Relaxed point defects in Ca8Si8Ba5Sr3 (P4mm)

Each is one defect in a periodic cell, named by the atoms that it adds and removes. Nearby atoms may have rearranged, and its site needn't be the most stable one. Unless it was free, the lattice is the bulk crystal's, which may come from another functional.

One Ca vacancy (Ba20Ca31Si32Sr12, charge -2), relaxed in r2SCAN+rVV10:
95
Lattice="0 0 -15.635 9.9835 9.9835 -7.8175 9.9835 -9.9835 -7.8175" pbc="T T T"
Si 14.959 -0.038 -25.216
Ca 10.107 -7.351 -23.468
Ca 10.109 -2.635 -23.47
Ca 14.858 -2.637 -23.48
Ca 17.428 -0.028 -23.456
Ca 14.971 2.492 -23.481
Ca 12.487 4.991 -23.488
Ca 12.492 -0.015 -23.443
Si 17.407 -2.528 -21.768
Si 12.495 2.541 -21.76
Si 17.436 2.519 -21.766
Si 12.495 7.442 -21.761
Si 12.508 -2.414 -21.603
Sr 10.312 -4.991 -20.679
Sr 14.694 -4.993 -20.704
Sr 14.973 4.991 -20.661
Ba 9.999 -9.957 -20.603
Sr 14.941 -0.061 -20.635
Ba 10 -0.029 -20.604
Sr 9.995 4.992 -20.635
Ba 7.505 -7.443 -18.524
Ba 7.504 -2.541 -18.524
Ba 17.41 -2.541 -18.521
Ba 7.468 2.522 -18.486
Ba 12.499 2.514 -18.496
Ba 7.467 7.459 -18.485
Ba 12.498 -2.459 -18.405
Si 5.149 4.991 -17.571
Si 4.994 -4.992 -17.449
Si 9.995 -4.992 -17.408
Si 14.97 -4.992 -17.427
Si 4.975 0.037 -17.399
Si 14.98 0.01 -17.395
Si 10.014 4.991 -17.414
Si 14.954 4.991 -17.425
Si 9.982 0.01 -17.298
Si 9.983 9.973 -17.298
Ca 7.469 -4.992 -15.673
Ca 4.987 -2.493 -15.663
Ca 14.983 -2.494 -15.65
Ca 4.874 2.636 -15.664
Ca 7.483 4.992 -15.656
Ca 9.975 -7.49 -15.636
Ca 12.489 -4.992 -15.621
Ca 9.975 -2.494 -15.637
Ca 2.507 0.014 -15.625
Ca 7.444 0.028 -15.638
Ca 12.488 0.015 -15.616
Ca 17.492 0.026 -15.639
Ca 9.972 2.507 -15.628
Ca 14.983 2.502 -15.634
Ca 12.488 4.991 -15.644
Ca 9.973 7.476 -15.628
Si 7.423 2.529 -13.95
Si 7.453 -2.518 -13.949
Si 12.504 -2.505 -13.906
Si 12.497 2.524 -13.919
Si 12.498 7.459 -13.919
Si 2.524 2.414 -13.786
Sr 9.886 -4.991 -12.857
Sr 14.946 -0.07 -12.774
Sr 4.957 0.061 -12.818
Sr 9.979 4.991 -12.807
Ba 9.999 -9.938 -12.748
Ba 9.999 -0.047 -12.748
Ba 7.473 -7.46 -10.67
Ba 2.516 -2.514 -10.679
Ba 7.472 -2.524 -10.67
Ba 7.428 2.539 -10.703
Ba 12.497 2.472 -10.676
Ba 12.497 -7.221 -10.604
Ba 12.497 -2.763 -10.605
Ba 2.513 2.458 -10.587
Si 9.836 -4.993 -9.737
Si 4.997 -0.012 -9.578
Si 9.987 4.991 -9.616
Si 10.006 -9.942 -9.481
Si 10.006 -0.043 -9.482
Ca 7.495 4.991 -7.86
Ca 7.486 -4.993 -7.83
Ca 5.001 -2.503 -7.816
Ca 2.505 -0.016 -7.798
Ca 7.509 -0.027 -7.821
Ca 5 2.493 -7.833
Ca 9.986 2.493 -7.844
Ca 9.986 7.489 -7.844
Si 7.501 -7.458 -6.135
Si 7.503 -2.527 -6.135
Si 2.521 2.503 -6.088
Si 7.477 2.519 -6.133
Si 7.477 7.464 -6.133
Sr 5.095 4.99 -5.07
Sr 5.002 -4.992 -5.022
Sr 4.961 0.071 -4.957
Ba 2.513 -2.473 -2.859
